Relaxed structures from a DFT study of these cases:
- N on O's site with added F near the interface of amorphous SiO2 on amorphous InGaZnO4 (model 2)
- N on O's site near the interface of amorphous SiO2 on amorphous InGaZnO4 (model 2)

They can include metastable forms and reference structures, such as a clean host or a free molecule. Learned potentials proposed many of the starting structures, and made any amorphous part.

A periodic cell (Ga20In20NO149Si35Zn20, net moment 1 μB), relaxed in HSE06:
245
Lattice="11 0 0 0 11 0 0 0 26.7144" pbc="T T T"
In 8.358 5.686 0.048
O 6.964 1.398 0.13
In 0 9.03 0.063
O 3.536 9.052 0.114
Zn 9.023 1.138 0.209
O 7.234 3.889 0.525
Zn 10.726 3.494 0.598
O 6.736 6.864 0.729
Zn 5.888 0.094 0.941
O 6.825 9.431 0.902
O 9.751 10.541 0.983
Ga 2.553 10.517 1.093
Zn 2.691 7.559 1.209
O 9.779 7.845 1.326
Zn 2.367 2.55 1.714
O 3.996 6.253 1.687
O 4.237 0.017 1.789
O 9.523 2.388 1.758
O 1.467 9.165 1.792
O 1.008 4.051 2.003
O 9.069 5.315 2.047
O 1.644 0.846 2.142
Zn 10.732 6.532 2.311
In 8.515 9.221 2.266
Zn 10.571 0.719 2.428
In 7.904 3.415 2.583
In 5.752 6.651 2.585
O 3.545 3.337 2.947
O 1.518 6.816 2.911
In 2.878 5.25 3.167
O 6.618 2.011 3.388
O 7.482 7.632 3.449
Ga 4.566 10.268 3.474
O 8.947 10.791 3.547
O 6.772 5.066 3.632
Ga 1.655 8.575 3.614
O 3.551 8.754 3.698
In 0.075 3.581 3.778
Ga 8.508 5.971 3.79
O 6.365 10.194 3.754
Zn 4.818 2.4 4.025
O 0.167 1.621 4.219
Zn 1.923 0.811 4.256
Ga 7.37 0.655 4.426
O 9.164 4.046 4.362
O 4.453 6.257 4.402
O 10.095 6.694 4.374
O 3.865 0.628 4.501
O 0.952 10 4.599
O 1.545 4.621 5.047
Zn 6.877 8.677 5.11
Zn 10.098 0.1 5.152
Ga 5.744 5.145 5.318
Ga 3.732 7.714 5.438
O 1.801 7.755 5.497
O 8.625 1.33 5.647
O 4.561 3.672 5.581
In 0.307 6.25 6.006
O 5.031 9.015 5.952
Ga 2.776 3.636 6.143
O 6.626 6.715 6.134
O 8.241 9.583 6.144
O 6.161 0.981 6.245
O 2.358 1.832 6.285
In 9.009 3.235 6.379
O 7.048 4.216 6.393
Ga 1.138 9.467 6.433
In 4.316 0.079 6.523
O 0.024 10.986 6.905
O 9.539 5.315 7.042
O 3.942 6.711 7.032
Zn 7.831 0.38 7.295
Zn 6.154 2.699 7.282
Ga 7.729 5.785 7.317
O 2.723 9.896 7.255
Ga 0.888 1.515 7.413
O 10.859 3.031 7.365
Zn 5.546 7.757 7.493
N 10.895 8.508 7.575
Ga 9.006 8.839 7.605
O 2.782 4.165 7.891
O 8.038 2.276 8.131
O 1.007 6.138 8.067
O 8.182 7.377 8.346
Ga 2.914 6.012 8.356
O 4.405 0.634 8.599
Zn 10.889 4.578 8.558
O 8.322 10.12 8.823
Zn 3.304 2.56 8.892
O 5.371 3.1 8.995
O 1.631 1.497 9.097
O 7.171 5.244 9.064
O 5.397 8.75 9.061
In 3.535 9.726 9.179
Ga 0.614 7.915 9.292
O 2.513 7.757 9.559
Ga 8.585 2.719 9.81
O 4.13 5.796 9.801
Ga 8.677 6.201 9.825
Ga 5.616 4.686 9.908
O 9.483 4.407 10.111
Zn 9.761 10.603 10.076
O 9.938 1.535 10.198
O 0.418 9.608 10.195
O 10.311 7.055 10.261
In 6.986 8.98 10.328
In 5.273 1.381 10.4
Ga 0.667 2.02 10.547
O 3.702 2.671 10.865
O 1.043 3.812 10.913
O 7.332 2.176 11.096
Ga 3.663 7.092 11.147
O 3.453 10.581 11.059
O 7.85 7.155 11.182
O 6.06 10.67 11.308
O 8.662 9.752 11.568
Ga 2.738 3.916 11.706
O 5.903 4.784 11.735
In 1.556 10.158 11.805
Zn 10.587 4.729 11.895
O 5.277 7.889 11.87
O 0.913 1.145 12.136
O 2.985 5.692 12.258
In 9.633 7.976 12.253
O 2.694 8.281 12.294
In 7.585 0.426 12.461
Zn 6.894 3.419 12.661
In 4.379 9.663 12.743
In 6.664 6.443 12.776
O 10.751 6.342 12.858
Zn 1.427 7.104 13.21
O 0.299 9.06 13.359
O 6.18 1.86 13.496
O 2.612 3.445 13.481
O 10.318 3.492 13.61
O 8.045 4.746 13.557
O 8.14 7.594 13.84
O 2.428 10.497 13.827
O 8.951 0.702 13.867
In 0.935 2.165 13.905
O 5.576 10.504 14.171
In 3.45 5.128 14.284
O 5.265 6.253 14.423
Si 1.126 9.875 14.526
Si 9.152 4.108 14.581
Si 5.598 1.01 14.755
O 0.148 0.087 15.018
O 2.162 6.549 15.094
O 4.15 1.565 15.23
Si 9.51 10.979 15.16
O 8.301 3.025 15.44
Si 8.159 8.11 15.371
O 8.977 9.484 15.361
Si 5.296 7.256 15.728
O 4.028 8.258 15.652
O 1.63 2.48 15.75
O 9.841 5.017 15.756
O 6.597 8.166 15.821
O 1.446 8.957 15.809
O 6.582 1.155 16.047
Si 3.159 2.437 16.136
Si 2.522 7.797 16.079
O 3.863 4.011 16.166
O 9.163 0.778 16.51
Si 7.97 1.856 16.494
O 8.845 7.224 16.514
O 5.095 6.232 16.965
Si 9.392 5.831 17.084
Si 4.65 4.757 17.434
O 2.553 7.502 17.65
O 3.181 1.962 17.667
O 5.919 3.901 17.845
O 8.245 5.059 17.919
O 7.955 2.417 18.006
O 10.557 6.169 18.154
O 0.77 0.781 18.408
Si 7.393 3.831 18.513
O 3.65 4.842 18.669
Si 2.039 1.769 18.782
Si 2.579 7.911 19.211
O 9.896 9.771 19.245
O 1.417 3.179 19.263
O 2.994 9.447 19.456
Si 10.875 0.051 19.557
Si 10.859 6.54 19.708
O 1.133 7.52 19.785
O 2.916 1.073 19.955
O 3.648 7.044 20.036
O 7.349 3.863 20.118
Si 3.798 5.454 20.168
O 9.934 1.128 20.338
O 9.696 7.424 20.424
O 0.128 5.138 20.492
Si 2.575 10.603 20.518
Si 9.308 8.988 20.583
O 0.979 10.519 20.63
Si 1.264 3.987 20.655
O 5.25 5.24 20.76
O 7.718 9.051 20.939
O 2.65 4.739 21.038
Si 6.495 4.44 21.366
Si 9.408 0.583 21.778
O 0.989 2.865 21.782
O 9.835 9.974 21.816
O 7.79 0.529 21.886
O 3.218 10.472 21.963
O 5.889 3.233 22.245
O 7.363 5.463 22.227
Si 7.268 10.002 22.204
O 5.678 9.868 22.291
O 10.048 1.509 22.928
Si 4.43 10.593 22.996
Si 0.466 2.259 23.174
O 4.892 1.088 23.369
O 9.629 4.977 23.392
O 8.828 7.385 23.358
Si 8.269 5.865 23.497
Si 5.32 2.614 23.601
O 7.864 9.71 23.692
O 1.387 1.212 24.017
O 3.966 3.349 24.162
O 0.473 3.471 24.223
O 0.948 5.992 24.274
O 3.932 9.889 24.347
Si 8.884 8.644 24.375
Si 10.783 4.887 24.491
O 6.465 2.792 24.743
O 3.229 7.34 24.781
O 10.315 9.148 24.843
O 7.544 5.608 24.885
Si 2.071 6.368 25.374
Si 4.021 8.641 25.354
O 5.597 8.289 25.459
Si 1.215 1.267 25.642
Si 3.472 3.514 25.689
O 8.176 8.149 25.775
O 2.781 4.957 25.887
O 10.226 4.899 26.032
O 10.795 1.822 26.178
O 2.382 2.369 26.229
O 1.55 10.814 26.252
Si 6.359 2.856 26.36
Si 6.764 8.209 26.54
O 4.76 3.152 26.645
O 1.325 7.139 26.578

A periodic cell (Ga20In20NO149Si35Zn20, charge -1), relaxed in HSE06:
245
Lattice="11 0 0 0 11 0 0 0 26.7144" pbc="T T T"
O 6.955 1.392 0.096
In 8.353 5.69 0.068
In 0.004 9.027 0.09
O 3.523 9.054 0.122
Zn 9.012 1.126 0.195
O 7.23 3.889 0.517
Zn 10.704 3.494 0.634
O 6.729 6.874 0.736
O 6.827 9.444 0.91
Zn 5.893 0.114 0.963
O 9.748 10.538 0.981
Ga 2.543 10.527 1.108
Zn 2.682 7.568 1.247
O 9.77 7.834 1.336
O 9.477 2.367 1.722
O 3.996 6.26 1.703
O 4.233 0.027 1.785
Zn 2.33 2.575 1.755
O 1.455 9.183 1.815
O 0.966 4.052 2.036
O 1.63 0.859 2.14
O 9.056 5.311 2.055
Zn 10.73 6.531 2.344
In 8.519 9.225 2.28
Zn 10.558 0.756 2.427
In 7.91 3.416 2.594
In 5.745 6.661 2.602
O 3.592 3.374 2.878
O 1.523 6.832 2.89
In 2.88 5.267 3.213
O 6.613 1.994 3.349
O 7.481 7.638 3.455
Ga 4.559 10.267 3.469
O 8.944 10.806 3.546
O 6.773 5.067 3.639
Ga 1.659 8.575 3.659
O 3.563 8.75 3.67
Ga 8.502 5.971 3.805
O 6.359 10.195 3.754
In 0.113 3.664 3.888
Zn 4.812 2.401 3.976
O 0.163 1.666 4.202
Zn 1.901 0.803 4.268
Ga 7.359 0.659 4.418
O 9.151 4.045 4.377
O 4.471 6.268 4.42
O 10.1 6.654 4.388
O 3.855 0.636 4.48
O 0.937 10.013 4.632
O 1.651 4.612 5.01
Zn 10.097 0.165 5.143
Zn 6.862 8.686 5.122
Ga 5.751 5.146 5.324
O 4.596 3.649 5.544
Ga 3.721 7.708 5.46
O 1.838 7.752 5.471
O 8.595 1.367 5.631
O 5.005 9.026 5.96
Ga 2.814 3.622 6.108
O 6.634 6.734 6.133
In 0.147 6.549 6.216
O 8.215 9.597 6.152
O 6.137 0.978 6.256
O 2.375 1.817 6.273
In 8.994 3.264 6.397
O 7.03 4.235 6.432
In 4.273 0.097 6.514
Ga 1.04 9.525 6.508
O 10.98 0.077 6.903
O 9.496 5.334 7.132
O 3.968 6.698 7.056
Zn 7.832 0.375 7.27
Zn 6.15 2.689 7.291
O 10.871 3.077 7.332
O 2.678 9.923 7.261
Ga 0.891 1.56 7.396
Ga 7.693 5.814 7.357
N 10.868 8.332 7.426
Zn 5.548 7.781 7.498
Ga 9.065 8.845 7.579
O 2.892 4.106 7.861
O 8.053 2.279 8.131
O 1.078 6.041 8.21
Ga 2.954 5.933 8.355
O 8.126 7.442 8.386
O 4.382 0.635 8.603
Zn 10.893 4.553 8.593
O 8.358 10.142 8.799
Zn 3.33 2.514 8.881
O 5.423 3.059 9.041
O 1.618 1.518 9.087
O 7.154 5.265 9.099
O 5.395 8.769 9.07
Ga 0.609 7.86 9.177
In 3.511 9.714 9.168
O 2.541 7.776 9.57
Ga 8.583 2.715 9.813
O 4.118 5.744 9.833
Ga 8.679 6.216 9.823
Ga 5.618 4.655 9.94
Zn 9.831 10.594 10.007
O 9.47 4.404 10.137
O 0.478 9.596 10.103
O 9.936 1.531 10.209
O 10.301 7.085 10.247
In 7.059 8.991 10.235
In 5.253 1.336 10.423
Ga 0.666 2.012 10.548
O 3.697 2.659 10.866
O 1.032 3.797 10.939
O 7.348 2.17 11.113
Ga 3.634 7.095 11.126
O 3.474 10.587 11.061
O 7.845 7.165 11.189
O 6.097 10.636 11.303
O 8.719 9.757 11.525
Ga 2.738 3.915 11.694
O 5.896 4.76 11.772
In 1.559 10.123 11.768
Zn 10.564 4.709 11.905
O 5.24 7.847 11.886
O 0.908 1.112 12.123
In 9.638 7.968 12.23
O 2.954 5.694 12.259
O 2.676 8.282 12.305
In 7.649 0.421 12.402
Zn 6.899 3.396 12.684
In 4.397 9.642 12.721
In 6.652 6.447 12.762
O 10.736 6.327 12.861
Zn 1.421 7.075 13.187
O 0.282 9.06 13.337
O 6.193 1.813 13.487
O 2.635 3.429 13.475
O 10.33 3.455 13.625
O 8.058 4.721 13.577
O 8.133 7.589 13.837
O 2.409 10.509 13.814
O 8.922 0.667 13.897
In 0.966 2.132 13.887
O 5.537 10.464 14.198
In 3.461 5.121 14.266
O 5.274 6.234 14.437
Si 1.117 9.867 14.501
Si 9.166 4.076 14.591
Si 5.602 0.975 14.747
O 0.141 0.068 15.025
O 2.162 6.525 15.09
O 4.167 1.566 15.23
Si 9.508 10.949 15.177
Si 8.155 8.086 15.37
O 8.994 9.448 15.393
O 8.311 3.002 15.463
O 1.64 2.463 15.741
Si 5.297 7.246 15.732
O 4.025 8.241 15.656
O 9.862 4.982 15.77
O 6.596 8.158 15.83
O 1.441 8.938 15.78
O 6.584 1.123 16.045
Si 3.168 2.431 16.128
Si 2.515 7.781 16.063
O 3.866 4.008 16.165
O 9.161 0.746 16.531
Si 7.967 1.823 16.501
O 8.822 7.178 16.509
O 5.098 6.229 16.979
Si 9.398 5.802 17.086
Si 4.654 4.75 17.43
O 2.533 7.498 17.639
O 3.186 1.961 17.663
O 5.924 3.894 17.841
O 8.269 5.018 17.936
O 7.936 2.381 18.017
O 10.557 6.169 18.157
O 0.775 0.78 18.408
Si 7.392 3.804 18.517
O 3.658 4.828 18.671
Si 2.045 1.768 18.779
Si 2.575 7.908 19.197
O 9.901 9.769 19.249
O 1.424 3.176 19.265
O 2.993 9.444 19.443
Si 10.88 0.05 19.558
Si 10.861 6.538 19.709
O 1.134 7.52 19.787
O 2.923 1.068 19.95
O 3.649 7.043 20.018
O 7.338 3.846 20.124
Si 3.805 5.455 20.162
O 9.941 1.129 20.337
O 9.7 7.424 20.43
O 0.135 5.136 20.491
Si 2.582 10.598 20.512
Si 9.314 8.989 20.591
O 0.986 10.517 20.628
Si 1.271 3.985 20.658
O 5.258 5.256 20.758
O 7.725 9.053 20.948
O 2.657 4.743 21.036
Si 6.49 4.438 21.37
Si 9.414 0.588 21.779
O 0.997 2.863 21.783
O 9.845 9.979 21.817
O 7.796 0.532 21.883
O 3.233 10.46 21.952
O 5.862 3.235 22.237
O 7.368 5.449 22.234
Si 7.278 10.006 22.216
O 5.688 9.87 22.305
O 10.05 1.519 22.924
Si 4.431 10.591 23.003
Si 0.471 2.265 23.181
O 4.883 1.091 23.363
O 9.635 4.993 23.4
O 8.809 7.395 23.358
Si 8.268 5.868 23.507
Si 5.304 2.62 23.602
O 7.883 9.727 23.699
O 1.385 1.215 24.019
O 3.951 3.351 24.161
O 0.475 3.483 24.217
O 0.949 5.999 24.288
O 3.925 9.888 24.348
Si 8.887 8.644 24.388
Si 10.783 4.894 24.506
O 6.461 2.807 24.727
O 3.233 7.344 24.784
O 7.546 5.614 24.894
O 10.323 9.13 24.856
Si 2.074 6.377 25.388
Si 4.015 8.647 25.368
O 5.595 8.307 25.468
Si 1.211 1.272 25.65
Si 3.464 3.516 25.695
O 8.167 8.157 25.78
O 2.784 4.964 25.89
O 10.22 4.896 26.041
O 10.787 1.828 26.169
O 2.372 2.378 26.226
O 1.551 10.82 26.255
Si 6.358 2.86 26.351
O 4.76 3.149 26.631
O 1.33 7.152 26.585
Si 6.759 8.221 26.554

A periodic cell (Ga20In20NO149Si35Zn20, charge -1), relaxed in HSE06:
245
Lattice="11 0 0 0 11 0 0 0 26.7144" pbc="T T T"
O 6.97 1.413 0.095
In 8.372 5.716 0.067
In 0.015 9.047 0.076
O 3.53 9.071 0.119
Zn 9.023 1.147 0.201
O 7.245 3.909 0.511
Zn 10.72 3.509 0.621
O 6.736 6.891 0.718
O 6.835 9.463 0.901
Zn 5.905 0.135 0.958
O 9.759 10.555 0.983
Ga 2.552 10.536 1.112
Zn 2.69 7.581 1.243
O 9.774 7.846 1.303
O 9.499 2.387 1.727
O 4.005 6.269 1.676
O 4.245 0.048 1.781
Zn 2.35 2.565 1.751
O 1.464 9.192 1.818
O 0.995 4.053 2.015
O 9.081 5.327 2.049
O 1.641 0.86 2.152
Zn 10.744 6.564 2.326
In 8.531 9.238 2.266
Zn 10.566 0.76 2.435
In 7.926 3.435 2.591
In 5.756 6.667 2.58
O 3.628 3.377 2.841
O 1.537 6.841 2.889
In 2.89 5.261 3.177
O 6.635 2.002 3.34
O 7.496 7.657 3.423
Ga 4.575 10.287 3.463
O 6.792 5.077 3.617
O 8.948 10.809 3.554
Ga 1.682 8.59 3.662
O 3.588 8.763 3.655
In 0.111 3.658 3.848
Ga 8.515 5.99 3.798
O 6.372 10.215 3.761
Zn 4.832 2.404 3.95
O 0.155 1.666 4.202
Zn 1.896 0.805 4.299
Ga 7.369 0.682 4.433
O 9.17 4.07 4.379
O 4.494 6.267 4.38
O 10.106 6.718 4.352
O 3.863 0.646 4.486
O 0.937 10.011 4.651
O 1.675 4.578 4.963
Zn 6.916 8.708 5.1
Zn 10.092 0.16 5.151
Ga 5.767 5.158 5.31
Ga 3.766 7.705 5.43
O 4.615 3.643 5.518
O 1.886 7.768 5.459
O 8.613 1.395 5.643
O 5.032 9.028 5.952
Ga 2.825 3.577 6.055
In 0.175 6.599 6.144
O 6.714 6.765 6.051
O 6.155 0.982 6.247
O 8.24 9.62 6.184
O 2.314 1.802 6.256
In 9.014 3.282 6.427
O 7.043 4.255 6.42
In 4.309 0.069 6.503
Ga 1.041 9.543 6.534
O 10.967 0.087 6.915
O 9.527 5.35 7.041
O 4.117 6.636 6.984
Zn 7.848 0.379 7.295
Zn 6.161 2.708 7.272
Ga 7.745 5.864 7.306
O 2.692 9.924 7.255
Ga 0.854 1.58 7.425
O 10.845 3.107 7.49
Zn 5.641 7.79 7.461
N 10.875 8.345 7.468
Ga 9.06 8.85 7.631
O 2.949 4.008 7.825
O 1.286 6.08 7.941
O 8.034 2.251 8.154
Ga 3.083 5.825 8.221
O 8.134 7.433 8.398
O 4.395 0.628 8.598
Zn 10.963 4.732 8.553
Zn 3.3 2.424 8.872
O 8.295 10.108 8.858
O 5.435 3.065 9.028
O 7.103 5.298 9.01
O 5.37 8.742 9.039
O 1.597 1.405 9.105
Ga 0.596 7.656 9.144
In 3.518 9.706 9.154
O 2.459 7.849 9.655
O 4.115 5.768 9.78
O 10.475 6.279 9.767
Ga 8.527 2.581 9.878
Ga 5.615 4.668 9.903
Ga 8.631 6.027 9.852
O 9.92 1.414 10.188
Zn 9.663 10.517 10.181
In 6.96 8.929 10.297
In 5.288 1.376 10.391
O 9.084 4.23 10.509
O 10.993 9.069 10.545
Ga 0.631 1.94 10.551
O 3.674 2.641 10.839
O 0.971 3.724 10.939
O 3.287 10.521 11.033
Ga 3.616 7.089 11.107
O 7.266 2.007 11.154
O 7.996 7.149 11.179
O 5.906 10.605 11.317
Ga 2.685 3.877 11.668
O 5.95 4.772 11.719
O 8.49 9.756 11.657
O 5.289 7.846 11.816
In 1.457 9.977 11.779
Zn 10.463 4.68 11.868
O 0.847 1.012 12.124
O 2.957 5.655 12.214
In 9.644 8.09 12.287
O 2.72 8.233 12.382
In 7.394 0.324 12.593
Zn 6.977 3.398 12.609
In 6.709 6.434 12.737
O 10.747 6.395 12.65
In 4.342 9.667 12.69
Zn 1.408 7.043 13.207
O 0.294 9.021 13.446
O 2.617 3.408 13.456
O 6.148 1.944 13.572
O 10.332 3.46 13.649
O 8.046 4.713 13.62
O 2.415 10.498 13.828
O 8.869 0.627 13.918
In 0.945 2.105 13.86
O 8.158 7.571 13.853
O 5.607 10.548 14.109
In 3.467 5.106 14.226
O 5.272 6.243 14.385
Si 9.163 4.062 14.617
Si 1.139 9.88 14.561
Si 5.579 1.036 14.781
O 0.13 0.076 15.04
O 2.165 6.521 15.084
Si 9.493 10.936 15.193
O 4.115 1.514 15.265
Si 8.156 8.073 15.385
O 9.015 9.421 15.414
O 8.337 2.984 15.506
O 4.031 8.238 15.636
O 1.611 2.47 15.72
Si 5.299 7.237 15.693
O 9.86 4.998 15.775
O 6.586 8.169 15.797
O 1.471 8.959 15.842
O 6.558 1.135 16.082
Si 3.131 2.436 16.127
O 3.865 3.998 16.144
Si 2.529 7.773 16.066
Si 7.961 1.807 16.532
O 8.78 7.163 16.545
O 9.135 0.709 16.559
O 5.116 6.209 16.933
Si 9.391 5.794 17.103
Si 4.659 4.741 17.41
O 2.571 7.473 17.639
O 3.155 1.991 17.667
O 5.925 3.886 17.838
O 7.926 2.358 18.049
O 8.278 4.992 17.952
O 10.554 6.172 18.163
O 0.759 0.79 18.403
Si 7.388 3.788 18.531
O 3.666 4.843 18.653
Si 2.022 1.781 18.783
Si 2.585 7.911 19.192
O 9.887 9.779 19.247
O 1.4 3.189 19.268
O 3.002 9.449 19.431
Si 10.872 0.053 19.554
Si 10.864 6.552 19.712
O 1.135 7.538 19.768
O 2.908 1.077 19.945
O 3.647 7.047 20.027
O 7.336 3.84 20.135
Si 3.812 5.457 20.151
O 9.947 1.138 20.34
O 9.703 7.436 20.432
O 0.145 5.158 20.505
Si 2.58 10.6 20.501
Si 9.31 8.999 20.591
O 0.984 10.507 20.611
Si 1.271 3.997 20.662
O 5.267 5.264 20.744
O 7.721 9.063 20.948
O 2.67 4.737 21.024
Si 6.49 4.446 21.374
Si 9.415 0.598 21.781
O 0.999 2.874 21.786
O 9.844 9.989 21.816
O 7.796 0.545 21.878
O 3.231 10.469 21.941
O 5.853 3.249 22.239
O 7.37 5.458 22.236
Si 7.274 10.021 22.212
O 5.685 9.885 22.302
O 10.052 1.527 22.926
Si 4.425 10.603 22.997
Si 0.472 2.274 23.183
O 8.813 7.411 23.349
O 4.878 1.102 23.363
O 9.645 5.011 23.391
Si 8.277 5.883 23.504
Si 5.302 2.63 23.604
O 7.884 9.743 23.693
O 1.389 1.223 24.019
O 3.951 3.363 24.163
O 0.479 3.494 24.217
O 0.962 6.011 24.28
O 3.915 9.898 24.339
Si 8.892 8.662 24.378
Si 10.793 4.909 24.499
O 6.464 2.818 24.724
O 3.244 7.351 24.785
O 10.328 9.15 24.843
O 7.562 5.629 24.893
Si 2.082 6.388 25.387
Si 4.019 8.661 25.364
O 5.6 8.332 25.459
Si 1.219 1.281 25.65
Si 3.47 3.527 25.699
O 8.173 8.178 25.769
O 2.784 4.972 25.893
O 10.233 4.914 26.034
O 10.796 1.839 26.166
O 2.384 2.381 26.226
Si 6.37 2.88 26.348
O 1.554 10.829 26.259
Si 6.765 8.242 26.543
O 4.771 3.166 26.629
O 1.336 7.169 26.579

A periodic cell (Ga20In20O150Si35Zn20), relaxed in r2SCAN:
245
Lattice="11 0 0 0 11 0 0 0 26.7144" pbc="T T T"
In 0.069 9.032 0.006
In 8.437 5.865 0.073
O 3.602 9.033 0.127
Zn 9.075 1.151 0.188
O 7.079 1.495 0.167
Zn 10.843 3.5 0.519
O 7.246 4.022 0.481
O 6.756 7.042 0.723
O 6.838 9.629 0.944
O 9.802 10.53 0.975
Zn 2.736 7.488 1.135
Ga 2.623 10.481 1.051
O 9.769 7.768 1.176
Zn 6.13 0.438 1.481
O 4.011 6.168 1.631
O 1.534 9.1 1.719
O 4.243 0.134 1.806
Zn 2.538 2.405 1.84
O 9.616 2.45 1.757
O 1.173 3.944 1.936
O 9.1 5.301 2.029
O 1.616 0.774 2.1
In 8.558 9.199 2.203
Zn 10.735 6.531 2.256
Zn 10.515 0.698 2.433
In 7.875 3.423 2.482
In 5.743 6.699 2.538
O 1.538 6.717 2.811
O 3.707 3.256 3.047
O 6.595 1.883 3.119
In 2.9 5.149 3.12
O 7.503 7.666 3.401
Ga 1.728 8.445 3.515
Ga 4.463 10.347 3.471
O 8.86 10.815 3.518
In 0.007 3.502 3.592
O 6.768 5.071 3.585
Ga 8.489 5.957 3.745
O 3.62 8.741 3.657
O 6.26 10.257 3.803
Zn 1.687 0.548 4.149
O 0.074 1.568 4.215
O 10.078 6.716 4.222
O 9.135 3.977 4.319
Ga 7.304 0.708 4.422
Zn 4.769 2.355 4.35
O 4.512 6.306 4.352
O 0.803 9.746 4.424
O 3.558 0.544 4.605
O 1.471 4.575 4.914
Zn 7.012 8.717 5.061
Zn 9.94 10.914 5.199
Ga 5.761 5.227 5.311
O 1.984 7.648 5.384
Ga 3.862 7.745 5.417
O 8.504 1.233 5.787
O 5.838 1.367 5.801
O 4.44 3.924 5.771
In 0.322 6.31 5.824
O 5.182 9.035 6
O 6.742 6.785 6.065
O 8.425 9.527 6.096
In 9.03 3.195 6.343
Ga 2.647 3.96 6.271
O 7.097 4.266 6.315
Ga 1.169 9.33 6.291
O 0.433 0.068 6.492
In 4.38 10.981 6.482
O 9.64 5.274 6.891
O 2.535 2.291 7.038
O 4.149 6.747 7.034
O 10.99 8.068 7.001
Zn 6.169 2.76 7.153
Ga 7.855 5.845 7.218
O 2.764 9.676 7.178
Ga 0.876 1.459 7.525
Zn 5.764 7.822 7.527
Ga 9.335 8.731 7.496
Zn 8.199 0.354 7.618
O 10.767 2.913 7.553
O 1.857 5.161 7.575
O 8.017 2.376 8.182
Zn 0.04 4.638 8.347
O 8.268 7.453 8.318
Ga 3.079 6.296 8.392
O 9.691 10.272 8.39
O 4.368 0.465 8.519
O 5.341 3.064 8.844
Zn 3.268 2.141 8.905
O 7.168 5.308 8.935
In 3.406 9.63 9.135
O 1.493 1.118 9.242
O 5.166 8.454 9.218
O 7.176 10.802 9.255
O 10.552 6.197 9.376
O 2.338 7.525 9.639
Ga 5.671 4.603 9.804
O 4.175 5.718 9.781
Ga 8.675 6.092 9.791
Ga 8.524 2.735 9.91
In 5.673 1.193 10.021
Zn 9.256 10.672 10.144
Ga 0.614 7.311 10.307
O 9.812 1.528 10.379
In 6.743 9.035 10.454
Ga 0.569 1.901 10.598
O 9.083 4.368 10.588
O 3.774 2.538 10.737
O 10.981 8.984 10.798
O 1.042 3.675 10.931
O 3.225 10.407 10.993
O 7.243 2.12 11.177
Ga 3.875 6.966 11.243
O 8.122 7.213 11.161
Ga 2.807 3.75 11.62
O 5.982 4.82 11.625
O 5.764 10.676 11.552
O 8.411 9.85 11.719
In 1.436 10.066 11.848
Zn 10.543 4.616 11.856
O 5.445 7.844 11.95
O 0.098 6.542 12.052
O 0.814 1.033 12.213
O 3.068 5.552 12.218
O 2.829 8.165 12.326
In 9.628 8.25 12.37
Zn 6.85 3.425 12.616
In 7.348 0.447 12.686
In 6.861 6.387 12.732
In 4.321 9.723 12.8
Zn 1.513 7.085 13.271
O 2.681 3.319 13.43
O 8.027 4.715 13.599
O 0.363 8.888 13.584
O 6.149 2.022 13.702
O 10.397 3.639 13.651
O 2.44 10.44 13.844
O 8.972 0.77 13.876
In 0.941 2.171 13.902
O 8.387 7.446 13.899
In 3.51 5.031 14.232
O 5.639 10.588 14.258
O 5.335 6.156 14.35
Si 9.162 4.138 14.62
Si 1.179 9.848 14.646
Si 5.582 1.083 14.898
O 0.17 0.064 15.054
O 2.176 6.506 15.08
Si 9.517 0.019 15.16
O 4.083 1.505 15.334
O 8.959 9.517 15.262
Si 8.24 8.097 15.384
O 8.415 3.018 15.507
Si 5.359 7.171 15.639
O 4.086 8.176 15.575
O 9.807 5.145 15.743
O 6.649 8.107 15.681
O 1.597 2.56 15.76
O 1.565 8.97 15.936
Si 2.598 7.742 16.091
O 6.572 1.244 16.188
Si 3.12 2.465 16.18
O 3.892 4.006 16.168
O 9.157 0.741 16.552
Si 8.014 1.878 16.574
O 8.903 7.346 16.632
O 5.193 6.191 16.918
Si 9.393 5.893 17.128
Si 4.694 4.747 17.441
O 3.143 2.025 17.713
O 2.68 7.432 17.656
O 5.939 3.866 17.899
O 8.208 5.121 17.905
O 8.055 2.471 18.071
O 10.578 6.139 18.193
O 0.746 0.811 18.393
Si 7.426 3.867 18.557
O 3.675 4.882 18.658
Si 1.993 1.808 18.815
Si 2.624 7.92 19.206
O 9.858 9.794 19.232
O 1.374 3.224 19.278
O 3.033 9.466 19.417
Si 10.862 0.057 19.544
Si 10.887 6.571 19.736
O 1.148 7.572 19.731
O 2.873 1.1 19.977
O 3.651 7.057 20.086
O 7.426 3.926 20.16
Si 3.83 5.463 20.175
O 9.962 1.159 20.339
O 9.714 7.451 20.437
Si 2.573 10.602 20.499
O 0.177 5.199 20.559
Si 9.299 9.012 20.591
O 0.977 10.472 20.577
Si 1.28 4.012 20.69
O 5.299 5.262 20.73
O 7.71 9.065 20.948
O 2.702 4.716 21.045
Si 6.533 4.487 21.397
O 7.776 0.568 21.824
Si 9.401 0.617 21.771
O 0.995 2.875 21.795
O 9.839 10.008 21.808
O 3.213 10.472 21.943
O 5.911 3.267 22.244
Si 7.253 10.047 22.194
O 7.366 5.528 22.27
O 5.666 9.877 22.294
O 10.034 1.533 22.933
Si 4.415 10.613 22.994
Si 0.463 2.267 23.187
O 4.9 1.11 23.336
O 9.663 5.072 23.385
O 8.825 7.486 23.36
Si 8.299 5.955 23.52
Si 5.343 2.631 23.6
O 7.883 9.823 23.676
O 1.402 1.214 23.997
O 3.992 3.362 24.166
O 0.458 3.484 24.228
O 1.03 5.991 24.206
O 3.878 9.917 24.335
Si 8.899 8.757 24.37
Si 10.823 4.932 24.477
O 6.503 2.812 24.729
O 3.331 7.33 24.781
O 10.358 9.235 24.793
O 7.599 5.711 24.922
Si 2.139 6.363 25.328
Si 4.069 8.678 25.343
O 5.664 8.438 25.417
Si 1.263 1.242 25.631
Si 3.501 3.499 25.703
O 8.197 8.336 25.792
O 2.797 4.944 25.881
O 10.291 4.954 26.028
O 10.833 1.797 26.161
O 2.429 2.331 26.216
O 1.598 10.777 26.215
Si 6.418 2.916 26.351
O 1.36 7.151 26.502
O 4.803 3.157 26.649
Si 6.779 8.419 26.563
